Relaxed structures: amorphous SiO2/HfO2 with an oxide layer of 50% B and 50% Ge

Each slab has the added oxide between SiO2 below and HfO2 above. Learned potentials melted, quenched and relaxed it. DFT then relaxed only its middle, for up to 12 steps.

A slab (B4Ge4Hf24O110Si24), relaxed in r2SCAN:
166
Lattice="10.5 0 0 0 10.5 0 0 0 29" pbc="T T F"
O 4.05 3.231 5.281
O 6.595 4.036 5.353
O 1.349 4.02 5.533
O 7.47 6.649 5.544
O 6.12 1.372 5.69
O 5.039 7.69 5.699
O 3.249 5.728 5.763
Si 5.555 2.891 5.865
O 6.96 9.418 5.9
Si 2.902 4.169 6.013
O 9.084 4.483 5.952
Si 7.578 5.099 6.118
Si 6.583 7.89 6.18
O 8.576 0.774 6.372
Si 0.034 3.964 6.518
Si 3.808 7.034 6.528
Si 7.029 0.372 6.626
O 2.605 8.134 6.637
O 0.008 2.388 6.905
O 0.534 10.145 6.87
Si 9.966 0.881 7.182
O 5.448 2.96 7.472
Si 1.488 8.949 7.523
O 2.979 3.756 7.605
O 0.316 5.029 7.709
O 6.995 5.216 7.653
O 6.71 7.757 7.804
O 4.504 6.445 7.902
O 0.514 7.755 8.079
O 6.599 0.377 8.251
Si 4.164 3.02 8.429
Si 6.077 6.374 8.371
O 2.411 9.719 8.609
O 9.461 0.794 8.712
Si 0.559 6.25 8.72
O 3.743 1.508 8.837
O 4.801 9.015 9.281
Si 2.58 0.592 9.434
O 1.286 1.582 9.368
O 1.997 6.175 9.489
Si 5.922 10.018 9.474
O 4.706 3.775 9.74
O 9.913 6.222 9.875
Si 10.355 1.164 10.009
O 6.11 6.262 9.962
O 9.692 2.4 10.778
O 7.244 3.305 10.812
O 2.764 0.201 10.987
Si 5.645 3.506 11.014
Si 2.204 6.793 10.986
O 6.42 10.23 11.011
O 0.132 10.404 10.985
O 1.704 8.312 11.1
Si 5.318 6.304 11.373
O 3.757 6.678 11.393
Si 10.01 6.055 11.489
Si 8.646 3.256 11.638
Si 1.54 9.826 11.623
O 5.126 2.174 11.767
O 9.2 4.737 11.892
O 1.093 5.986 11.908
O 5.424 4.798 11.962
O 9.237 7.269 12.248
O 6.216 7.204 12.346
Si 6.247 9.993 12.664
B 5.678 2.033 13.015
O 8.47 2.64 13.127
Ge 7.753 7.527 13.101
O 7.579 9.243 13.201
O 1.548 9.98 13.19
O 4.867 9.384 13.314
O 6.337 0.936 13.383
O 3.307 3.705 13.357
O 0.691 3.02 13.715
O 5.627 3.11 13.857
B 4.525 3.995 13.942
Ge 9.707 2.3 14.313
O 9.712 0.597 14.512
Ge 2.027 3.786 14.546
O 7.754 6.814 14.683
O 3.227 7.789 14.652
Si 4.203 9.088 14.787
O 4.641 4.799 14.992
Hf 0.808 10.018 15.01
O 1.54 5.353 15.144
O 7.682 4.491 15.331
O 0.55 8.082 15.325
O 3.188 10.376 15.252
B 7.242 5.852 15.491
Ge 1.918 7.021 15.583
O 4.936 1.733 15.855
O 2.41 2.595 15.859
O 9.578 3.127 15.928
O 5.316 8.875 15.943
Si 3.436 1.273 16.163
Hf 5.731 3.505 16.223
B 8.719 4.165 16.254
O 6.362 6.045 16.49
O 1.02 0.632 16.582
O 2.262 7.146 17.261
O 8.748 4.883 17.374
O 4.45 3.865 17.548
Hf 5.986 7.765 17.474
O 7.173 2.625 17.595
O 3.306 0.967 17.729
Hf 0.91 2.194 17.849
O 7.861 7.864 18.158
O 9.532 0.777 18.324
O 2.059 3.738 18.649
O 4.492 7.481 18.614
Hf 7.572 1.032 18.702
O 5.851 0.05 18.893
O 10.076 3.373 18.998
Hf 7.961 4.142 19.114
Hf 2.481 7.511 19.154
O 0.588 8.727 19.191
O 0.571 6.313 19.33
Hf 4.198 4.177 19.447
O 6.115 4.656 19.396
Hf 4.023 0.479 19.513
O 1.418 1.248 19.477
Hf 9.327 7.558 19.463
Hf 10.497 10.468 19.845
Hf 0.839 4.517 19.967
O 7.925 2.295 20.131
O 2.955 5.701 20.138
O 8.606 5.767 20.14
O 3.063 9.321 20.091
O 3.782 2.347 20.174
O 8.678 9.416 20.162
O 4.569 0.559 21.788
O 9.818 0.56 21.781
O 4.566 4.056 21.789
O 9.816 4.057 21.783
O 4.564 7.554 21.782
O 9.813 7.555 21.777
O 2.039 0.559 21.982
O 7.286 0.555 21.979
O 2.036 4.057 21.983
O 7.285 4.054 21.981
O 2.033 7.557 21.971
O 7.284 7.556 21.971
Hf 3.153 2.308 22.273
Hf 8.402 2.305 22.266
Hf 3.15 5.808 22.266
Hf 8.4 5.806 22.26
Hf 3.15 9.306 22.264
Hf 8.4 9.305 22.258
Hf 0.563 0.555 23.369
Hf 5.814 0.553 23.373
Hf 0.561 4.056 23.372
Hf 5.814 4.055 23.374
Hf 0.561 7.556 23.363
Hf 5.813 7.553 23.366
O 9.764 2.308 23.743
O 4.514 5.809 23.744
O 9.763 5.811 23.739
O 4.516 9.304 23.738
O 9.765 9.307 23.734
O 1.707 2.307 23.796
O 4.516 2.309 23.752
O 6.959 2.303 23.792
O 1.706 5.809 23.79
O 6.958 5.807 23.788
O 1.708 9.303 23.788
O 6.959 9.302 23.788

A slab (B4Ge4Hf24O110Si24), relaxed in r2SCAN:
166
Lattice="10.5 0 0 0 10.5 0 0 0 29" pbc="T T F"
O 5.556 5.339 5.355
O 2.915 6.08 5.381
O 3.831 10.454 5.394
O 4.749 7.971 5.475
O 6.627 9.704 5.498
O 1.243 9.675 5.629
O 7.293 3.114 5.907
Si 4.431 6.442 5.86
O 9.223 9.119 5.897
Si 5.069 9.499 5.934
O 1.045 4.351 6.015
O 0.517 7.113 6.014
Si 2.395 0.167 6.192
O 1.891 1.73 6.247
O 9.864 2.401 6.318
Si 1.555 5.878 6.271
Si 6.113 4.17 6.353
Si 0.204 8.68 6.405
Si 7.862 9.688 6.575
Si 0.844 2.901 6.752
O 4.822 3.277 6.825
Si 8.362 2.306 6.884
O 8.015 0.734 7.063
O 4.457 6.346 7.474
O 5.171 9.845 7.533
O 6.718 4.893 7.692
O 2.683 10.059 7.679
O 7.599 8.615 7.79
O 1.917 5.953 7.852
O 0.293 8.938 8.012
Si 4.509 2.993 8.405
O 8.348 3.036 8.355
O 0.941 3.118 8.365
Si 3.371 5.82 8.537
Si 4.021 10.445 8.514
O 3.85 1.557 8.604
Si 7.117 3.914 8.935
O 3.652 4.265 8.954
O 5.88 2.934 9.26
Si 7.143 8.268 9.284
O 5.703 7.581 9.428
Si 0.354 8.883 9.637
O 3.339 6.863 9.787
O 8.187 7.149 9.796
O 4.104 9.584 9.864
Si 0.924 3.358 9.954
O 9.556 9.702 10.111
O 0.385 7.39 10.195
Si 4.383 8.027 10.243
O 7.517 4.662 10.28
O 0.82 4.92 10.257
O 7.068 9.521 10.335
O 1.572 9.596 10.466
O 2.329 2.864 10.555
O 10.239 2.579 10.728
Si 7.944 6.057 10.965
Si 0.354 6.135 11.184
Si 8.377 9.939 11.181
O 8.368 0.999 11.589
O 9.345 5.865 11.724
O 3.021 0.802 11.862
O 4.512 7.982 11.858
Si 1.784 10.273 11.922
Si 9.789 1.708 12.009
Si 2.91 2.393 11.958
O 6.845 6.582 11.986
O 0.393 0.538 12.312
O 4.387 2.896 12.32
O 4.39 5.233 12.524
O 1.245 6.293 12.526
O 8.564 9.078 12.534
B 5.061 4.041 12.629
Ge 5.3 6.705 12.739
O 1.759 2.815 13.046
O 6.347 3.986 13.046
O 2.244 9.318 13.144
O 9.405 2.51 13.352
Hf 7.569 2.894 14.108
Si 8.822 8.608 14.06
Ge 0.618 6.474 14.151
O 10.333 8.082 14.222
O 5.386 7.12 14.442
O 7.735 7.445 14.379
B 2.719 9.541 14.41
Ge 1.552 2.326 14.692
O 9.825 5.509 14.721
O 6.344 1.548 14.771
O 3.566 0.037 14.89
B 6.551 7.534 15.038
O 8.423 9.825 15.116
O 2.031 6.13 15.204
O 3.197 2.781 15.333
O 1.036 0.853 15.382
O 2.187 8.74 15.393
O 0.85 3.629 15.612
O 7.883 3.877 15.7
Hf 4.755 1.447 15.9
O 6.519 8.088 16.302
Hf 9.592 4.499 16.441
Hf 2.52 4.33 16.606
Ge 7.477 9.571 16.584
Hf 2.161 7.338 16.924
Hf 1.98 10.327 16.863
O 6.051 0.021 17.122
O 3.674 5.873 17.228
O 4.855 3.037 17.252
O 0.846 5.586 17.392
O 3.605 0.839 17.556
O 9.77 2.891 17.598
O 0.774 8.718 17.582
O 3.428 8.84 17.598
O 8.686 5.886 17.822
O 8.505 9.569 17.952
B 7.452 5.986 18.122
O 2.18 3.236 18.322
O 6.246 6.068 18.395
O 1.067 0.618 18.456
Hf 4.793 9.784 18.664
Hf 4.02 2.606 18.943
O 2.282 6.799 19.128
Hf 10.128 9.701 19.075
Hf 0.25 2.488 19.173
Hf 4.265 6.252 19.162
Hf 0.393 6.192 19.381
O 4.769 8.091 19.741
O 4.516 0.865 19.819
O 4.337 4.388 19.804
O 10.18 4.399 19.814
O 9.866 7.83 19.808
O 9.586 0.989 19.856
O 0.639 2.663 21.468
O 5.889 2.663 21.466
O 0.64 6.163 21.47
O 5.89 6.165 21.468
O 0.643 9.658 21.472
O 5.89 9.661 21.468
O 3.362 2.671 21.661
O 8.611 2.662 21.66
O 3.361 6.174 21.663
O 8.612 6.166 21.664
O 3.362 9.669 21.663
O 8.614 9.663 21.663
Hf 4.477 0.919 21.949
Hf 4.477 4.422 21.95
Hf 9.728 0.914 21.95
Hf 9.727 4.414 21.95
Hf 4.479 7.92 21.952
Hf 9.731 7.915 21.955
Hf 1.892 2.669 23.052
Hf 7.139 2.662 23.05
Hf 1.891 6.17 23.055
Hf 7.142 6.164 23.053
Hf 1.894 9.667 23.056
Hf 7.143 9.663 23.053
O 0.596 0.919 23.425
O 5.844 0.917 23.424
O 0.596 4.42 23.425
O 5.846 4.418 23.424
O 0.6 7.914 23.431
O 5.85 7.915 23.426
O 3.038 0.921 23.474
O 8.287 0.913 23.474
O 3.038 4.421 23.476
O 8.287 4.412 23.473
O 3.043 7.922 23.483
O 8.292 7.915 23.48

A slab (B4Ge4Hf24O110Si24), relaxed in r2SCAN:
166
Lattice="10.5 0 0 0 10.5 0 0 0 29" pbc="T T F"
O 7.792 6.409 5.417
O 9.318 0.576 5.53
O 5.131 6.697 5.524
O 4.4 3.028 5.607
O 6.5 4.325 5.569
O 0.735 9.336 5.554
O 9.634 3.344 5.7
O 1.735 3.892 5.792
O 2.828 7.731 5.814
O 7.236 1.981 5.855
O 10.344 5.91 5.907
Si 6.416 5.857 5.991
Si 8.843 1.992 6.19
Si 5.953 2.95 6.171
O 9.013 8.357 6.17
Si 0.259 4.372 6.311
Si 9.833 9.723 6.266
Si 9.035 6.769 6.372
Si 2.049 9.017 6.411
Si 3.193 3.701 6.52
O 2.794 10.474 6.519
Si 3.943 6.858 6.627
O 3.531 5.275 7.001
O 3.059 2.506 7.642
O 6.294 5.914 7.62
O 9.304 1.963 7.759
O 5.747 2.725 7.76
Si 2.815 0.906 7.872
O 0.318 4.396 7.938
O 8.743 6.346 7.944
O 4.352 7.884 7.863
O 1.593 8.544 7.894
O 9.842 10.011 7.866
Si 10.226 0.905 8.593
O 1.346 0.961 8.562
Si 7.461 5.685 8.722
O 3.918 0.04 8.757
O 7.516 4.09 9.039
Si 4.182 8.93 9.111
Si 6.169 3.215 9.234
Si 0.87 5.008 9.337
O 1.053 6.61 9.413
Si 1.46 8.159 9.466
O 2.292 4.289 9.597
O 4.963 4.161 9.769
O 5.547 8.695 9.928
O 2.954 8.409 10.043
O 9.897 0.977 10.151
O 7.175 6.304 10.189
O 6.437 2.049 10.295
O 0.425 9.015 10.406
Si 3.558 3.881 10.502
O 10.334 4.687 10.527
O 7.662 10.21 10.609
O 3.564 2.299 10.898
Si 6.483 9.19 11.129
Si 0.234 10.469 11.126
O 1.688 0.602 11.347
Si 6.884 0.957 11.379
Si 7.27 6.417 11.812
O 3.467 4.737 11.86
O 5.713 10.417 11.929
O 7.103 8.019 12.041
Si 2.646 1.656 12.062
Si 9.962 4.771 12.098
O 8.69 5.781 12.291
O 9.958 0.12 12.538
O 9.626 3.265 12.498
O 7.61 1.605 12.653
O 6.062 5.775 12.716
O 1.937 2.851 12.887
O 0.741 5.328 13.009
Ge 9.296 1.672 13.083
O 3.426 0.78 13.184
Ge 2.349 4.576 13.228
O 2.812 8.874 13.364
B 3.191 10.093 13.745
O 3.39 6.058 13.828
Si 5.08 5.919 14.01
O 9.882 1.716 14.698
O 5.175 7.359 14.777
O 5.188 4.659 14.997
O 2.17 4.208 15.13
Hf 3.28 7.823 15.061
O 3.418 10.04 15.172
O 5.079 1.963 15.273
O 9.646 5.127 15.384
O 7.376 1.437 15.63
Ge 0.851 5.232 15.714
O 1.565 6.855 15.803
B 6.317 2.144 15.968
Ge 4.055 0.823 16.143
Hf 9.186 1.724 16.498
B 8.846 4.964 16.518
Hf 4.207 3.857 16.565
O 3.151 2.042 17.011
O 6.176 3.054 17.014
O 8.811 3.647 17.045
O 8.153 5.95 17.097
O 3.397 8.224 17.126
O 0.324 1.075 17.404
O 3.809 5.701 17.403
O 4.852 0.17 17.544
O 0.799 5.053 17.504
Hf 1.99 6.867 17.969
O 7.977 1.291 18.195
O 0.571 8.301 18.222
O 7.545 8.612 18.369
O 4.207 3.557 18.635
Hf 7.609 3.323 18.87
Hf 7.665 6.63 18.938
Hf 4.295 8.922 18.85
Hf 4.179 1.552 19.107
O 6.4 4.943 19.095
B 10.081 8.572 19.084
Hf 0.922 0.711 19.192
O 2.788 10.383 19.162
Hf 0.44 4.274 19.445
O 9.051 4.913 19.393
Hf 4.337 5.412 19.369
Hf 7.562 10.264 19.376
O 2.221 5.266 19.492
O 5.612 7.311 19.543
O 9.761 9.873 19.477
O 2.891 7.652 19.62
O 2.167 2.331 19.705
O 9.796 2.497 19.674
O 9.42 7.53 19.716
O 5.62 10.167 19.745
O 6.051 2.286 19.766
O 0.68 0.983 21.336
O 4.177 0.985 21.335
O 7.678 0.985 21.337
O 0.679 6.235 21.328
O 4.18 6.236 21.327
O 7.681 6.236 21.329
O 0.68 3.51 21.526
O 4.176 3.51 21.523
O 7.678 3.512 21.525
O 0.679 8.762 21.525
O 4.184 8.764 21.524
O 7.683 8.765 21.522
Hf 2.428 2.393 21.818
Hf 5.927 2.396 21.815
Hf 9.428 2.396 21.817
Hf 2.432 7.647 21.808
Hf 5.933 7.647 21.808
Hf 9.43 7.647 21.811
Hf 0.681 4.983 22.913
Hf 4.179 4.984 22.911
Hf 7.679 4.984 22.913
Hf 0.68 10.231 22.919
Hf 4.182 10.231 22.918
Hf 7.681 10.231 22.919
O 2.427 1.024 23.294
O 5.925 1.028 23.291
O 9.431 1.026 23.291
O 2.43 3.834 23.342
O 5.927 3.838 23.337
O 9.428 3.836 23.34
O 2.428 6.276 23.28
O 5.93 6.279 23.283
O 9.432 6.277 23.285
O 2.432 9.082 23.338
O 5.934 9.084 23.34
O 9.428 9.082 23.343

A slab (B4Ge4Hf24O110Si24), relaxed in r2SCAN:
166
Lattice="10.5 0 0 0 10.5 0 0 0 29" pbc="T T F"
O 3.676 7.601 5.275
O 3.082 10.198 5.409
O 5.307 5.463 5.49
O 2.122 2.226 5.571
O 2.661 4.949 5.565
O 0.123 4.007 5.766
O 5.762 9.239 5.782
Si 3.829 6.07 5.872
O 0.396 0.261 6
O 7.866 4.524 6.024
O 7.292 7.121 6.015
Si 4.127 9.036 5.954
Si 1.979 0.696 6.147
O 8.884 2.026 6.125
Si 1.704 3.715 6.128
O 8.358 9.813 6.078
Si 9.169 3.607 6.449
Si 6.698 5.622 6.371
Si 7.172 8.71 6.447
Si 9.377 0.523 6.577
O 3.804 6.419 7.455
O 4.008 9.13 7.57
O 2.336 0.606 7.742
O 1.901 3.538 7.731
O 6.119 5.39 7.923
O 9.402 3.874 8.034
O 7.287 8.563 8.081
O 9.405 0.626 8.204
O 8.967 6.445 8.318
Si 4.685 5.792 8.646
Si 3.455 10.267 8.566
Si 9.754 5.168 8.939
O 0.86 5.498 8.991
Si 8.414 7.812 8.992
O 9.827 8.712 9.034
O 4.608 0.813 9.089
Si 2.002 4.29 9.142
O 3.589 4.713 9.329
Si 9.91 10.283 9.493
O 4.779 7.031 9.645
O 0.772 0.524 10.019
O 3.336 9.267 9.953
O 1.462 3.179 10.228
O 7.676 7.94 10.415
O 6.476 10.427 10.422
Si 5.36 1.076 10.505
O 9.315 5.271 10.517
O 5.72 2.679 10.725
Si 3.864 7.879 10.691
O 8.904 10.304 10.746
Si 1.051 1.805 11.014
Si 7.557 9.453 11.051
O 2.517 7.184 11.28
O 5.249 5.279 11.781
O 4.607 0.641 11.863
O 10.223 1.919 11.945
O 2.243 1.478 12.033
Si 5.513 3.678 12.047
Si 9.849 5.858 11.951
O 4.9 7.703 11.985
O 0.943 5.678 12.082
O 9.598 7.462 12.315
B 5.452 6.516 12.432
B 1.913 6.603 12.358
O 7.475 9.127 12.621
Si 3.646 1.527 12.8
O 4.234 3.053 12.846
O 6.84 3.559 12.941
O 9.169 4.852 12.995
Si 8.899 8.645 13.26
O 9.658 10.113 13.345
Si 9.891 1.261 13.407
O 6.186 6.536 13.584
O 2.262 6.886 13.661
Si 8.176 3.858 13.783
O 8.798 2.35 14.032
O 3.599 0.853 14.269
O 0.735 1.372 14.299
O 8.552 7.812 14.624
Ge 7.319 6.539 14.897
O 6.32 0.838 15.148
O 7.817 4.831 15.082
Ge 1.654 7.094 15.288
O 0.823 8.618 15.347
B 0.972 1.947 15.499
Ge 4.628 0.917 15.675
O 9.178 0.209 15.85
O 0.726 3.204 15.89
O 0.513 5.906 15.931
Ge 7.626 0.781 16.304
O 3.049 7.221 16.334
O 4.317 2.457 16.427
O 6.69 7.146 16.394
O 1.415 1.131 16.541
Hf 0.314 9.896 16.687
O 4.39 10.083 16.783
B 10.081 5.736 16.904
O 7.874 2.354 17.033
O 9.217 6.653 17.427
O 7.06 10.149 17.59
O 9.995 4.566 17.707
Hf 3.771 8.419 17.704
Hf 0.866 2.96 17.892
O 2.376 4.414 17.929
Hf 7.686 8.03 17.898
O 9.473 9.172 18.043
O 1.993 9.387 17.985
Hf 4.046 3.253 18.194
O 5.771 4.514 18.247
O 5.689 8.164 18.62
O 0.019 1.27 18.705
Hf 7.101 2.89 18.723
O 5.362 1.818 18.928
O 2.557 2.021 18.888
O 3.693 6.829 19.166
O 7.565 6.611 19.413
Hf 5.99 10.394 19.398
Hf 2.163 0.174 19.535
Hf 9.422 5.585 19.491
Hf 2.156 5.553 19.613
Hf 5.573 6.028 19.563
O 0.561 6.684 19.582
Hf 9.283 10.495 19.588
O 7.661 1.266 19.725
O 3.998 9.793 19.824
O 0.575 4.092 19.976
O 7.914 4.115 20.02
O 7.612 9.26 20.027
O 4.051 4.393 20.077
O 0.563 9.649 20.167
O 2.34 0.16 21.668
O 5.84 0.162 21.662
O 9.331 0.162 21.665
O 2.342 5.411 21.672
O 5.845 5.414 21.674
O 9.334 5.412 21.676
O 2.345 2.882 21.861
O 5.842 2.885 21.866
O 9.34 2.886 21.864
O 2.344 8.132 21.864
O 5.846 8.132 21.867
O 9.342 8.132 21.864
Hf 0.592 9.247 22.149
Hf 4.096 9.246 22.148
Hf 7.593 9.248 22.148
Hf 0.593 3.999 22.153
Hf 4.093 3.999 22.155
Hf 7.591 4.002 22.158
Hf 9.339 1.411 23.25
Hf 2.343 1.41 23.251
Hf 5.841 1.408 23.251
Hf 2.344 6.662 23.256
Hf 5.845 6.661 23.261
Hf 9.342 6.662 23.26
O 0.585 0.115 23.621
O 4.095 0.112 23.621
O 7.588 0.115 23.622
O 0.594 5.365 23.628
O 4.093 5.364 23.63
O 7.59 5.365 23.638
O 0.594 2.555 23.673
O 4.09 2.554 23.68
O 7.591 2.557 23.68
O 0.593 7.808 23.678
O 4.094 7.807 23.678
O 7.596 7.81 23.682

A slab (B4Ge4Hf24O110Si24), relaxed in r2SCAN:
166
Lattice="10.5 0 0 0 10.5 0 0 0 29" pbc="T T F"
O 2.317 4.683 5.311
O 4.77 3.497 5.505
O 10.159 4.002 5.473
O 4.715 6.122 5.582
O 7.372 3.883 5.863
Si 3.841 4.795 5.904
O 1.594 2.268 6.085
Si 1.159 3.825 6.1
O 6.919 7.622 6.115
O 6.469 1.469 6.337
Si 6.066 3.047 6.388
Si 8.874 3.632 6.425
O 2.811 0.039 6.457
O 8.157 9.908 6.458
Si 5.41 7.195 6.592
O 8.982 2.022 6.718
O 4.389 8.449 6.66
O 9.612 7.793 6.872
Si 7.846 0.887 7.014
Si 8.081 8.376 6.999
Si 2.26 1.358 7.234
Si 3.17 9.232 7.351
O 3.602 4.779 7.503
O 1.856 8.238 7.517
O 1.033 4.197 7.686
O 8.996 4.578 7.748
O 3.384 2.216 8.046
O 5.712 3.369 7.959
Si 0.318 7.854 7.993
O 5.585 6.609 8.107
O 1.217 0.791 8.336
Si 4.162 3.597 8.445
O 7.768 0.681 8.6
Si 10.361 4.846 8.6
O 7.567 8.204 8.559
O 3.718 9.927 8.727
O 0.245 6.421 8.766
O 10.392 9.069 8.969
Si 6.48 7.302 9.292
Si 0.558 10.439 9.534
O 3.887 3.922 9.963
Si 8.256 1.012 10.107
O 10.265 4.138 10.072
O 7.281 6.153 10.081
O 9.821 0.61 10.309
O 5.841 8.381 10.328
Si 3.291 9.668 10.296
O 8.249 2.544 10.6
O 1.794 10.219 10.564
O 3.208 8.105 10.768
O 7.204 0.156 10.98
O 4.467 10.443 11.096
Si 5.921 9.735 11.246
Si 9.344 3.536 11.321
Si 3.738 4.645 11.369
O 9.419 7.177 11.396
O 4.78 5.927 11.496
Si 8.051 6.227 11.485
O 2.452 5.651 11.655
O 8.472 4.768 11.918
Si 3.5 6.947 11.851
O 3.949 3.453 12.444
O 7.167 6.932 12.625
O 10.032 2.956 12.666
O 6.031 9.317 12.795
Ge 9.829 7.908 12.901
O 0.971 8.535 13.01
O 3.698 7.491 13.36
Si 7.066 8.304 13.481
O 8.565 8.983 13.47
O 6.262 4.105 13.653
Si 4.691 3.67 13.862
O 9.851 6.723 14.225
B 6.58 2.88 14.293
O 7.758 2.33 14.46
Ge 1.612 8.474 14.626
O 5.292 2.352 14.683
Hf 9.609 3.167 14.692
O 3.736 4.686 14.687
O 6.441 7.851 14.88
O 2.577 9.844 14.962
Hf 4.715 6.925 15.104
O 0.773 4.264 15.15
O 2.296 7.016 15.406
O 2.523 1.991 15.525
B 9.974 7.236 15.463
O 8.616 4.594 15.687
O 0.118 8.474 15.716
Hf 2.369 3.898 16.039
O 5.535 5.521 16.189
Ge 2.516 0.473 16.274
O 10.025 1.942 16.268
B 8.668 5.522 16.619
O 9.593 6.61 16.59
O 4.363 8.222 16.579
B 2.195 6.788 16.76
O 2.739 5.66 17.27
O 3.784 0.411 17.498
O 1.338 0.045 17.586
O 4.202 3.349 17.739
O 7.88 5.574 17.731
O 1.688 7.617 17.698
O 1.556 3.213 17.884
Hf 5.695 5.008 17.989
Ge 5.215 8.59 18.048
Hf 0.009 1.885 18.135
O 6.721 3.187 18.14
O 8.365 8.654 18.087
O 6.111 10.187 18.133
Hf 5.284 1.679 18.217
Hf 10.408 8.675 18.168
O 5.977 7.055 18.423
O 9.685 0.095 18.899
O 9.157 2.983 19.12
Hf 7.981 6.935 19.309
O 9.916 7.161 19.31
O 3.916 8.67 19.262
Hf 2.847 3.472 19.405
O 4.112 5.267 19.447
Hf 2.677 6.7 19.411
Hf 7.796 10.196 19.383
Hf 2.672 10.427 19.39
Si 7.654 3.26 19.603
O 4.082 1.625 19.742
O 1.404 8.826 19.847
O 1.486 1.594 19.858
O 6.924 1.661 19.883
O 7.028 4.833 19.918
O 1.593 5.108 19.916
O 6.912 8.578 20.063
O 2.695 3.338 21.547
O 2.691 6.845 21.545
O 7.943 6.834 21.549
O 2.697 10.336 21.543
O 7.946 3.335 21.551
O 7.949 10.329 21.551
O 0.17 3.338 21.739
O 5.423 3.336 21.745
O 0.167 6.838 21.739
O 5.418 6.836 21.742
O 0.172 10.337 21.738
O 5.423 10.336 21.744
Hf 1.288 1.587 22.028
Hf 6.538 1.585 22.037
Hf 1.284 5.09 22.03
Hf 6.535 5.088 22.035
Hf 1.287 8.588 22.027
Hf 6.536 8.586 22.035
Hf 3.951 3.335 23.131
Hf 9.203 3.335 23.132
Hf 3.947 6.837 23.13
Hf 9.2 6.836 23.131
Hf 3.95 10.335 23.129
Hf 9.205 10.333 23.131
O 2.659 1.588 23.5
O 7.911 1.588 23.506
O 2.655 5.091 23.501
O 7.909 5.088 23.505
O 2.658 8.592 23.501
O 7.909 8.585 23.508
O 5.099 1.585 23.557
O 10.351 1.585 23.552
O 5.096 5.087 23.558
O 10.349 5.087 23.554
O 5.098 8.584 23.557
O 10.351 8.586 23.554
